Relaxed point defects in Sr3Pd2Cu3 (Cmcm)

Each is one defect in a periodic cell, named by the atoms that it adds and removes. Nearby atoms may have rearranged, and its site needn't be the most stable one. Unless it was free, the lattice is the bulk crystal's, which may come from another functional.

One interstitial N atom (Cu18NPd12Sr18), relaxed in r2SCAN with the lattice free:
49
Lattice="6.4259 -5.591 0 12.8518 0 0 25.7037 -0.0001 16.0005" pbc="T T T"
Cu 15.015 -4.78 0.826
Cu 10.723 -4.797 0.868
Cu 19.307 -4.797 0.868
Sr 6.452 -1.584 1.369
Sr 10.726 -1.584 1.369
Sr 15.015 -1.59 1.424
Pd 8.589 -3.894 1.877
Pd 12.871 -3.901 1.857
Pd 17.158 -3.901 1.857
Sr 15.015 -4.798 3.994
Sr 19.3 -4.791 3.994
Sr 23.581 -4.791 3.994
Cu 12.871 -2.499 3.994
Cu 17.159 -2.499 3.994
Cu 21.44 -2.472 3.994
Pd 17.158 -3.901 6.13
Pd 21.44 -3.894 6.11
Pd 25.723 -3.901 6.13
Sr 15.015 -1.59 6.563
Sr 19.304 -1.584 6.618
Sr 23.577 -1.584 6.618
Cu 19.307 -4.797 7.119
Cu 23.574 -4.797 7.119
Cu 27.866 -4.78 7.161
Cu 17.15 -0.849 8.848
Cu 25.731 -0.849 8.848
Cu 21.44 -0.838 8.901
Sr 21.44 -4.066 9.388
Sr 25.681 -4.02 9.383
Sr 30.052 -4.02 9.383
Pd 27.866 -1.868 9.77
Pd 19.28 -1.633 9.98
Pd 23.601 -1.633 9.98
N 34.292 -4.386 11.994
Cu 22.903 -3.147 11.994
Cu 27.866 -3.106 11.994
Cu 32.83 -3.147 11.994
Sr 25.976 -0.674 11.994
Sr 29.757 -0.674 11.994
Sr 21.44 -0.553 11.994
Pd 32.132 -1.633 14.008
Pd 36.452 -1.633 14.008
Pd 27.866 -1.868 14.217
Sr 34.292 -4.066 14.6
Sr 30.052 -4.02 14.604
Sr 38.532 -4.02 14.604
Cu 25.731 -0.849 15.14
Cu 30.002 -0.849 15.14
Cu 34.292 -0.838 15.087

One Sr vacancy (Cu30Pd20Sr29), relaxed in r2SCAN:
79
Lattice="0 0 15.9708 0 11.142 -15.9708 -10.8024 16.7131 -15.9708" pbc="T T T"
Cu -8.646 23.096 -24.833
Cu -8.649 21.466 -23.09
Pd -6.467 20.614 -22.108
Cu -6.471 19.215 -19.963
Sr -8.638 21.468 -19.963
Pd -4.341 15.036 -17.822
Pd -6.467 20.614 -17.818
Sr -8.686 18.279 -17.272
Cu -6.513 15.894 -16.811
Cu -8.649 21.466 -16.836
Cu -6.543 17.537 -15.064
Cu -8.646 23.096 -15.093
Sr -4.346 15.119 -14.584
Sr -6.507 20.703 -14.554
Sr -8.695 15.158 -14.459
Sr -10.799 20.628 -14.538
Pd -8.71 18.328 -13.963
Pd -2.048 12.788 -13.528
Cu -0.024 8.575 -11.978
Sr -4.428 11.877 -11.978
Cu -6.498 14.234 -11.978
Sr -6.531 17.515 -11.978
Cu -10.649 18.194 -11.978
Cu -8.765 19.857 -11.978
Sr -8.641 23.074 -11.978
Pd -2.048 12.788 -10.427
Pd -8.71 18.328 -9.992
Pd -0.02 7.189 -9.859
Pd -6.464 12.818 -9.835
Sr -2.148 9.59 -9.537
Sr -8.695 15.158 -9.496
Sr -4.346 15.119 -9.371
Sr -10.799 20.628 -9.417
Sr -6.507 20.703 -9.401
Cu -4.164 12.001 -8.973
Cu -6.543 17.537 -8.891
Cu -0.02 10.368 -7.251
Cu -4.311 10.36 -7.19
Cu -6.513 15.894 -7.144
Sr -2.131 12.713 -6.707
Sr -8.686 18.279 -6.683
Sr -4.332 7.158 -6.617
Sr -0.018 7.158 -6.622
Sr -6.475 12.718 -6.624
Pd -2.157 9.488 -6.169
Pd -8.687 15.046 -6.159
Pd -4.341 15.036 -6.133
Sr -2.175 4.757 -3.992
Cu -2.163 8.105 -3.992
Sr -4.305 10.361 -3.992
Sr -0.02 10.362 -3.992
Cu -4.336 13.639 -3.992
Cu -8.673 13.66 -3.992
Sr -6.518 15.919 -3.992
Pd -0.008 3.887 -1.857
Pd -2.157 9.488 -1.815
Pd -8.687 15.046 -1.825
Sr -4.332 7.158 -1.367
Sr -0.018 7.158 -1.362
Sr -6.475 12.718 -1.361
Sr -2.131 12.713 -1.277
Cu -2.169 4.747 -0.862
Cu -4.311 10.36 -0.795
Cu -0.02 10.368 -0.733
Cu -2.182 6.349 0.897
Cu -4.164 12.001 0.989
Cu -0.084 0.733 1.197
Sr -2.148 9.59 1.553
Pd -4.34 7.218 1.875
Pd -0.02 7.189 1.875
Pd -6.464 12.818 1.851
Sr -2.182 6.332 3.993
Cu -4.347 8.625 3.993
Pd -4.34 7.218 6.112
Cu -0.084 0.733 6.789
Cu -2.182 6.349 7.09
Cu -2.169 4.747 8.849
Pd -0.008 3.887 9.843
Cu -0.013 2.483 11.979

One Pd vacancy (Cu30Pd19Sr30), relaxed in r2SCAN:
79
Lattice="0 0 15.9708 0 11.142 -15.9708 -10.8024 16.7131 -15.9708" pbc="T T T"
Cu -8.661 23.135 -24.843
Cu -8.559 21.501 -23.134
Pd -6.494 20.564 -22.079
Sr -8.646 21.422 -19.972
Cu -6.487 19.155 -19.947
Pd -4.318 15.01 -17.839
Pd -6.484 20.581 -17.839
Sr -8.634 18.26 -17.355
Cu -6.479 15.88 -16.837
Cu -8.634 21.46 -16.845
Cu -6.482 17.529 -15.101
Cu -8.642 23.106 -15.11
Sr -8.645 15.154 -14.58
Sr -4.321 15.151 -14.573
Sr -6.481 20.722 -14.573
Pd -2.161 12.836 -14.103
Pd -8.642 18.407 -14.103
Cu 0 8.693 -12.005
Sr -4.316 11.965 -11.973
Cu -6.474 14.248 -11.978
Cu -2.158 14.254 -11.973
Sr -6.486 17.536 -11.973
Cu -8.644 19.825 -11.973
Sr -8.641 23.116 -11.986
Pd 0 7.307 -9.881
Pd -6.483 12.842 -9.841
Pd -2.161 12.862 -9.829
Pd -8.641 18.433 -9.829
Sr -2.164 9.599 -9.383
Sr -8.638 15.17 -9.383
Sr -4.321 15.162 -9.386
Sr -6.481 20.733 -9.386
Cu -4.325 11.976 -8.84
Cu -6.477 17.547 -8.84
Cu -4.341 10.321 -7.112
Cu 0 10.341 -7.116
Cu -6.462 15.892 -7.112
Sr -4.313 7.126 -6.585
Sr 0 7.173 -6.631
Sr -6.489 12.697 -6.585
Sr -2.17 12.687 -6.581
Sr -8.632 18.258 -6.581
Pd -2.167 9.452 -6.13
Pd -8.636 15.023 -6.13
Pd -4.308 14.993 -6.108
Sr -2.156 4.709 -4.001
Cu -2.153 8.01 -4.006
Sr -4.323 10.307 -3.989
Sr 0 10.278 -4.001
Cu -8.649 13.581 -4.006
Cu -4.315 13.584 -3.976
Sr -6.479 15.878 -3.989
Pd 0 3.905 -1.87
Pd -2.163 9.434 -1.871
Pd -8.64 15.005 -1.871
Sr -4.318 7.118 -1.399
Sr 0 7.126 -1.407
Sr -6.484 12.689 -1.399
Sr -2.169 12.689 -1.384
Cu -2.168 4.747 -0.874
Cu -4.324 10.309 -0.866
Cu 0 10.319 -0.877
Cu 0 0.819 0.869
Cu -2.16 6.393 0.861
Cu -4.32 11.958 0.869
Sr 0 4.012 1.4
Sr -2.158 9.583 1.391
Pd 0 7.267 1.848
Pd -4.322 7.263 1.863
Pd -6.481 12.834 1.863
Sr 0 0.834 4
Sr -2.161 6.403 3.985
Cu -4.329 8.677 3.993
Pd -4.319 7.271 6.13
Sr 0 4.044 6.562
Cu 0 0.856 7.128
Cu -2.141 6.422 7.099
Cu -2.243 4.788 8.808
Cu 0 2.323 12.164

One Cu vacancy (Cu29Pd20Sr30), relaxed in r2SCAN:
79
Lattice="0 0 15.9708 0 11.142 -15.9708 -10.8024 16.7131 -15.9708" pbc="T T T"
Cu -8.601 23.095 -24.811
Cu -8.648 21.459 -23.084
Pd -6.486 20.594 -22.093
Cu -6.486 19.187 -19.964
Sr -8.641 21.469 -19.964
Pd -4.317 15.023 -17.834
Pd -6.486 20.594 -17.834
Sr -8.646 18.276 -17.364
Cu -6.47 15.902 -16.845
Cu -8.648 21.459 -16.843
Cu -6.477 17.548 -15.106
Cu -8.601 23.095 -15.116
Sr -8.605 15.153 -14.645
Sr -4.311 15.167 -14.555
Sr -6.492 20.738 -14.555
Pd -2.157 12.82 -14.096
Pd -8.646 18.392 -14.096
Sr -4.322 11.963 -11.978
Cu -6.474 14.273 -11.978
Cu -2.145 14.269 -11.978
Sr -6.48 17.534 -11.978
Cu -8.657 19.84 -11.978
Sr -8.731 23.204 -11.978
Pd -2.157 12.82 -9.86
Pd -6.476 12.855 -9.864
Pd -8.646 18.392 -9.86
Pd 0 7.199 -9.693
Sr -4.311 15.167 -9.401
Sr -6.492 20.738 -9.401
Sr -2.198 9.582 -9.311
Sr -8.605 15.153 -9.311
Cu -4.325 11.977 -8.85
Cu -6.477 17.548 -8.85
Cu -4.332 10.331 -7.111
Cu 0 10.308 -7.116
Cu -6.47 15.902 -7.111
Sr -4.327 7.139 -6.587
Sr 0 7.128 -6.568
Sr -6.475 12.71 -6.587
Sr -2.156 12.704 -6.592
Sr -8.646 18.276 -6.592
Pd -2.169 9.458 -6.11
Pd -8.634 15.029 -6.11
Pd -4.317 15.023 -6.123
Sr -2.161 4.756 -3.993
Cu -2.163 8.036 -3.993
Sr -4.327 10.332 -3.993
Sr 0 10.332 -3.993
Cu -8.639 13.607 -3.993
Cu -4.316 13.616 -3.993
Sr -6.476 15.903 -3.993
Pd 0 3.88 -1.868
Pd -2.169 9.458 -1.875
Pd -8.634 15.029 -1.875
Sr -4.327 7.139 -1.398
Sr 0 7.128 -1.417
Sr -6.475 12.71 -1.398
Sr -2.156 12.704 -1.393
Cu -2.154 4.745 -0.872
Cu -4.332 10.331 -0.874
Cu 0 10.308 -0.869
Cu 0 0.797 0.881
Cu -2.202 6.382 0.855
Cu -4.325 11.977 0.865
Sr -2.198 9.582 1.326
Sr 0 4.003 1.394
Pd 0 7.199 1.708
Pd -4.327 7.284 1.878
Pd -6.476 12.855 1.878
Sr 0 0.84 3.993
Sr -2.072 6.491 3.993
Cu -4.328 8.702 3.993
Pd -4.327 7.284 6.107
Sr 0 4.003 6.592
Cu 0 0.797 7.105
Cu -2.202 6.382 7.131
Cu -2.154 4.745 8.858
Pd 0 3.88 9.853
Cu 0 2.468 11.978
